Relaxed structures from a DFT study of amorphous Ru2Al3; melt-quenched

They can include metastable forms, forms that only their symmetry keeps from distorting, and reference structures, such as a clean host or a free molecule. Many lattices were held, and may come from another functional. Learned potentials proposed many of the starting structures, and made any amorphous part.

A cell of the glass (84 Al and 56 Ru atoms), relaxed in PBEsol with its volume free:
140
Lattice="12.5962 0 0 0 12.5962 0 0 0 12.5962" pbc="T T T"
Al 6.055 1.358 0.311
Ru 12.426 3.925 0.257
Ru 0.201 0.911 0.392
Al 8.393 6.373 0.567
Al 1.422 5.58 0.983
Ru 4.079 5.277 1.101
Ru 4.662 11.963 1.134
Ru 9.006 11.028 1.249
Ru 8.466 1.876 1.261
Al 0.443 8.204 1.292
Al 6.52 4.195 1.361
Al 3.276 7.654 1.363
Ru 9.851 4.437 1.528
Al 10.957 6.654 1.5
Al 5.52 9.426 1.504
Al 2.846 10.188 1.476
Al 1.563 2.759 1.588
Al 2.144 0.109 1.685
Al 11.094 2.325 1.74
Ru 4.195 2.575 1.719
Ru 6.168 6.99 1.696
Al 11.01 12.357 1.715
Ru 0.385 10.773 1.766
Al 8.165 8.72 1.882
Al 7.066 12.365 2.119
Al 10.813 9.544 2.363
Al 12.324 4.562 2.763
Ru 8.331 6.421 3.035
Al 6.557 2.199 3.14
Al 4.644 0.602 3.209
Ru 0.188 0.979 3.223
Al 3.273 4.26 3.259
Ru 1.845 6.407 3.262
Al 8.471 3.845 3.374
Al 9.162 0.879 3.484
Al 4.452 6.578 3.478
Ru 3.858 8.852 3.483
Ru 5.963 4.658 3.609
Al 1.333 9.044 3.598
Ru 11.73 7.571 3.663
Al 5.264 10.859 3.682
Al 8.24 10.717 3.845
Ru 2.712 11.519 3.754
Al 2.48 1.593 3.879
Ru 6.756 8.739 4.045
Ru 10.606 11.364 4.014
Al 10.356 5.578 4.189
Ru 10.732 3.118 4.424
Ru 1.228 3.578 4.46
Ru 6.729 0.226 4.746
Al 9.199 7.931 4.691
Al 0.447 11.448 4.674
Ru 4.585 2.554 4.819
Al 6.635 6.486 5.031
Al 11.422 0.878 5.219
Al 0.102 5.738 5.291
Al 2.623 7.409 5.418
Al 11.411 9.216 5.496
Ru 8.486 4.975 5.623
Al 3.201 9.961 5.65
Al 4.126 0.066 5.747
Al 8.592 2.317 5.729
Al 4.213 5.116 5.679
Ru 1.311 0.923 5.933
Al 6.389 3.929 5.998
Ru 4.993 8.165 5.996
Al 6.526 10.535 5.974
Al 8.951 12.26 6.056
Ru 9.035 9.806 6.281
Al 2.75 2.908 6.43
Al 0.019 2.994 6.562
Al 6.081 1.556 6.708
Ru 10.588 7.074 6.728
Ru 11.461 11.449 6.675
Ru 2.014 5.442 6.817
Al 10.359 4.145 6.927
Al 7.325 8.098 6.919
Ru 10.33 1.518 7.312
Ru 2.401 11.648 7.252
Al 0.334 7.35 7.425
Al 0.563 10.001 7.495
Ru 6.346 5.897 7.64
Ru 2.515 8.593 7.654
Ru 4.651 3.682 7.85
Al 4.023 6.637 7.854
Ru 5.73 12.019 7.893
Ru 7.824 3.289 7.971
Al 8.71 5.883 7.993
Al 4.703 9.794 7.969
Al 0.245 0.364 8.221
Ru 12.342 4.977 8.169
Al 10.644 9.315 8.244
Al 7.736 10.418 8.345
Al 3.653 0.671 8.52
Ru 1.59 2.544 8.611
Al 10.014 11.892 8.64
Ru 8.598 8.19 9.049
Al 6.01 1.846 9.147
Al 2.449 4.724 9.141
Al 11.681 2.811 9.175
Al 9.264 1.596 9.436
Al 10.945 6.642 9.398
Al 2.064 10.445 9.533
Ru 1.537 6.928 9.597
Al 6.268 7.471 9.729
Ru 12.026 10.969 9.69
Al 9.47 4.089 9.774
Al 6.666 4.366 9.872
Al 3.647 8.356 9.935
Al 7.291 12.296 9.969
Al 3.73 2.688 10.095
Ru 4.531 5.605 10.067
Ru 1.886 0.194 10.243
Ru 6.063 9.975 10.162
Al 0.006 8.771 10.354
Al 0.324 4.93 10.628
Ru 8.434 6.143 10.665
Ru 9.004 10.524 10.722
Ru 5.006 0.275 10.79
Al 11.682 0.46 10.841
Ru 7.557 1.977 10.998
Al 0.901 2.362 11.135
Al 9.934 8.164 11.462
Ru 10.464 2.5 11.573
Al 2.848 6.505 11.635
Al 3.953 10.675 11.587
Ru 5.26 3.484 11.922
Ru 2.612 4.005 11.867
Al 10.507 5.248 11.871
Ru 12.24 6.958 11.871
Al 9.152 0.251 11.993
Al 6.092 5.911 12.007
Ru 4.926 8.073 11.961
Ru 7.443 8.518 12.045
Ru 2.008 8.894 11.951
Al 1.032 11.269 11.952
Al 8.314 3.916 12.145
Al 11.081 10.578 12.218
Al 3.254 1.254 12.273
Al 6.762 11.064 12.321

A cell of the glass (84 Al and 56 Ru atoms), relaxed in PBEsol with its volume free:
140
Lattice="12.5738 0 0 0 12.5738 0 0 0 12.5738" pbc="T T T"
Al 7.338 1.024 0.14
Ru 8.713 3.193 0.326
Al 11.507 10.046 0.296
Al 6.852 9.839 0.521
Al 0.626 7.45 0.576
Al 5.39 2.685 0.681
Al 1.541 0.94 0.756
Al 4.126 9.287 0.787
Ru 8.914 6.072 1.006
Al 10.775 4.42 1.113
Al 1.501 9.855 1.092
Ru 2.945 3.333 1.197
Al 4.842 5.2 1.185
Ru 9.074 9.107 1.197
Al 5.371 11.966 1.226
Ru 11.734 2.148 1.303
Al 9.596 0.854 1.402
Ru 2.976 6.79 1.36
Ru 5.87 7.646 1.473
Ru 7.734 11.77 1.797
Ru 0.557 5.147 2.009
Al 11.165 6.689 2.021
Ru 12.566 11.855 1.96
Ru 3.156 11.329 2.245
Ru 7.054 4.662 2.305
Al 3.844 1.2 2.477
Ru 7.053 1.969 2.535
Ru 12.009 9.045 2.519
Al 10.204 10.993 2.579
Al 9.31 2.998 2.785
Al 0.962 2.842 2.882
Al 3.753 8.43 3.036
Al 2.831 4.962 3.095
Al 7.626 7.115 3.101
Al 1.248 7.429 3.247
Al 7.518 9.83 3.318
Al 5.052 3.386 3.368
Al 9.883 8.294 3.379
Al 5.201 6.174 3.543
Al 1.576 0.335 3.645
Al 11.312 1.198 3.629
Ru 9.315 5.403 3.68
Al 1.148 10.315 3.672
Al 11.478 4.145 3.825
Al 5.005 10.614 3.756
Ru 8.967 0.143 3.997
Al 6.298 0.235 4.008
Ru 2.84 2.542 4.361
Ru 11.815 6.664 4.528
Ru 5.811 8.381 4.534
Al 7.492 3.599 4.571
Ru 11.634 11.475 4.748
Ru 3.054 9.733 4.978
Ru 3.857 12.507 5.02
Al 1.157 4.955 5.079
Al 11.626 9.044 5.242
Ru 9.749 2.8 5.289
Ru 4.004 4.889 5.333
Ru 6.961 5.856 5.256
Al 9.336 10.364 5.33
Ru 9.099 7.537 5.44
Al 3.627 7.371 5.455
Ru 0.142 2.624 5.557
Ru 6.858 10.966 5.689
Al 4.815 2.161 5.938
Al 7.792 1.29 5.982
Al 10.265 5.215 6.017
Al 1.574 0.72 6.181
Al 10.917 0.778 6.231
Al 0.821 7.491 6.298
Ru 0.879 10.541 6.265
Al 7.127 8.51 6.569
Al 2.475 3.354 6.746
Al 4.889 9.594 6.769
Al 5.795 4.514 7.058
Al 3.006 11.342 7.174
Al 5.563 12.453 7.186
Al 8.317 3.698 7.263
Ru 5.23 6.977 7.338
Al 10.733 7.396 7.274
Al 11.137 3.181 7.445
Ru 0.075 5.24 7.384
Al 2.674 5.901 7.371
Al 8.524 11.834 7.353
Al 8.009 6.275 7.451
Ru 2.634 8.667 7.463
Al 11.111 10.936 7.533
Ru 9.004 9.292 7.791
Ru 3.456 1.165 7.94
Ru 6.38 2.169 7.942
Ru 9.303 1.566 8.038
Ru 12.53 8.955 8.189
Al 1.002 2.111 8.407
Ru 0.796 12.159 8.391
Ru 9.978 5.031 8.876
Al 6.942 10.378 9.042
Ru 4.545 10.921 9.073
Al 4.653 3.191 9.248
Ru 2.366 4.107 9.195
Al 11.244 0.869 9.279
Ru 6.873 5.028 9.411
Al 4.288 5.778 9.365
Al 3.947 8.416 9.443
Al 11.789 6.77 9.496
Ru 1.656 6.951 9.461
Al 6.434 7.618 9.462
Al 1.883 10.082 9.519
Al 7.57 0.608 9.586
Al 8.924 7.144 9.621
Ru 9.456 11.491 9.602
Al 10.483 9.219 9.733
Al 12.572 4.3 9.819
Al 4.966 0.663 9.936
Al 8.531 3.108 9.972
Al 2.439 0.285 10.109
Al 11.992 11.098 10.166
Ru 8.26 9.238 10.749
Ru 0.456 1.731 10.866
Ru 6.368 2.4 10.944
Ru 0.041 8.722 10.962
Ru 9.474 1.011 11.232
Ru 5.461 9.122 11.211
Al 2.79 2.701 11.28
Al 9.431 5.175 11.342
Ru 6.449 11.697 11.325
Ru 4.492 4.491 11.431
Al 10.907 2.968 11.475
Al 3.775 10.974 11.482
Al 2.16 5.738 11.603
Ru 2.47 8.606 11.614
Ru 11.892 5.785 11.783
Ru 1.199 11.417 11.766
Al 4.572 6.969 11.868
Al 10.294 7.821 12.015
Al 6.922 4.734 12.119
Al 7.467 7.434 12.13
Al 8.989 11.24 12.171
Al 11.63 0.185 12.321
Ru 3.885 0.741 12.37
Al 0.662 3.68 12.563

A cell of the glass (84 Al and 56 Ru atoms), relaxed in PBEsol with its volume free:
140
Lattice="12.6112 0 0 0 12.6112 0 0 0 12.6112" pbc="T T T"
Ru 11.91 9.309 0.085
Ru 9.458 0.154 0.209
Ru 1.03 2.694 0.307
Al 9.079 4.903 0.313
Al 8.276 2.445 0.449
Al 4.887 0.131 0.501
Ru 8.86 9.884 0.452
Al 1.337 5.186 0.686
Ru 3.63 8.665 0.94
Ru 5.832 10.524 0.869
Al 5.579 2.961 1.041
Al 1.779 0.293 1.094
Ru 11.08 6.03 1.055
Ru 8.036 7.03 1.109
Ru 1.209 7.568 1.131
Al 1.423 10.115 1.184
Ru 6.827 0.869 1.67
Al 6.518 5.295 1.748
Al 3.595 6.25 1.655
Al 10.714 11.018 1.802
Ru 11.794 1.021 1.899
Al 12.189 3.82 1.974
Ru 3.795 1.586 2.099
Al 8.037 11.447 2.132
Al 2.901 3.79 2.234
Ru 3.294 11.228 2.217
Ru 9.806 3.442 2.264
Al 9.941 8.443 2.252
Al 7.105 8.948 2.395
Al 9.272 1.047 2.679
Ru 12.451 9.485 2.877
Al 1.249 1.929 3.05
Al 9.253 5.852 3.028
Al 12.169 6.993 2.981
Al 7.449 2.986 3.119
Ru 5.542 7.161 3.13
Al 5.557 11.747 3.223
Al 4.345 9.283 3.287
Al 0.34 11.919 3.337
Ru 5.176 4.083 3.358
Ru 1.428 5.26 3.426
Al 2.036 7.719 3.397
Al 5.44 1.712 4.047
Al 11.33 2.187 4.044
Al 3.082 0.233 4.123
Ru 11.385 4.909 4.139
Ru 10.505 11.963 4.137
Al 3.753 5.855 4.361
Ru 8.288 7.891 4.437
Ru 7.47 0.165 4.482
Ru 2.978 2.72 4.637
Al 1.804 10.045 4.586
Al 8.368 10.4 4.584
Al 10.836 9.506 4.701
Al 9.268 3.664 4.755
Al 6.797 5.711 4.954
Ru 0.196 7.845 5.223
Ru 0.49 0.921 5.331
Al 0.763 3.471 5.33
Al 10.483 7.029 5.261
Al 5.887 8.543 5.332
Ru 3.307 8.142 5.445
Ru 4.151 10.809 5.363
Al 9.543 1.134 5.656
Ru 7.003 3.139 5.787
Al 4.699 3.832 5.951
Ru 4.779 0.917 6.294
Ru 2.49 5.14 6.336
Ru 9.06 5.458 6.348
Ru 11.13 3.074 6.435
Al 12.447 5.556 6.41
Al 6.456 11.165 6.409
Al 11.49 11.836 6.386
Al 2.35 12.36 6.445
Ru 8.919 11.572 6.757
Al 7.245 1.017 6.999
Al 4.516 6.615 7.046
Al 9.032 8.805 6.955
Al 12.439 9.399 7.026
Ru 6.959 7.206 7.127
Al 2.66 2.577 7.169
Al 1.655 7.314 7.165
Al 2.557 9.818 7.309
Al 8.933 3.248 7.515
Ru 4.995 9.234 7.709
Al 6.703 4.821 7.821
Ru 11.137 7.358 7.805
Al 12.496 1.432 7.851
Al 4.52 11.701 8.03
Ru 0.686 11.531 8.106
Al 10.844 4.861 8.241
Al 9.849 0.583 8.315
Ru 0.726 3.831 8.332
Ru 10.749 10.414 8.513
Al 4.998 1.813 8.583
Al 8.847 6.551 8.562
Al 3.075 5.054 8.744
Al 2.434 0.427 9.023
Al 8.227 10.645 8.985
Ru 0.933 8.656 9.135
Ru 7.265 2.688 9.162
Ru 6.802 12.53 9.198
Al 0.328 6.167 9.304
Al 3.347 8.037 9.294
Al 6.63 8.315 9.35
Ru 10.737 2.791 9.541
Ru 5.167 6.371 9.455
Ru 2.934 10.563 9.734
Ru 2.953 2.683 9.76
Ru 8.919 8.587 10.027
Al 5.095 3.974 10.131
Al 11.328 8.437 10.099
Al 5.504 10.598 10.146
Ru 11.378 0.13 10.201
Al 0.462 2.096 10.402
Al 8.838 4.08 10.356
Ru 10.45 6.014 10.476
Al 0.226 10.685 10.452
Ru 4.416 0.197 10.602
Al 8.9 1.093 10.582
Ru 1.536 4.457 10.82
Al 7.855 6.484 11.076
Al 10.135 10.736 11.118
Al 6.263 1.743 11.242
Ru 1.592 0.007 11.255
Ru 2.702 6.516 11.283
Ru 4.601 8.71 11.363
Al 1.857 8.834 11.512
Al 11.789 4.273 11.596
Al 12.56 6.88 11.787
Ru 6.806 4.362 11.883
Al 7.335 11.803 11.882
Al 5.191 6.359 12.032
Al 6.975 8.781 12.022
Al 3.267 1.844 12.094
Al 11.098 1.885 12.205
Al 9.915 7.783 12.242
Al 3.453 10.941 12.17
Ru 3.687 4.271 12.518
Al 12.09 12.033 12.515
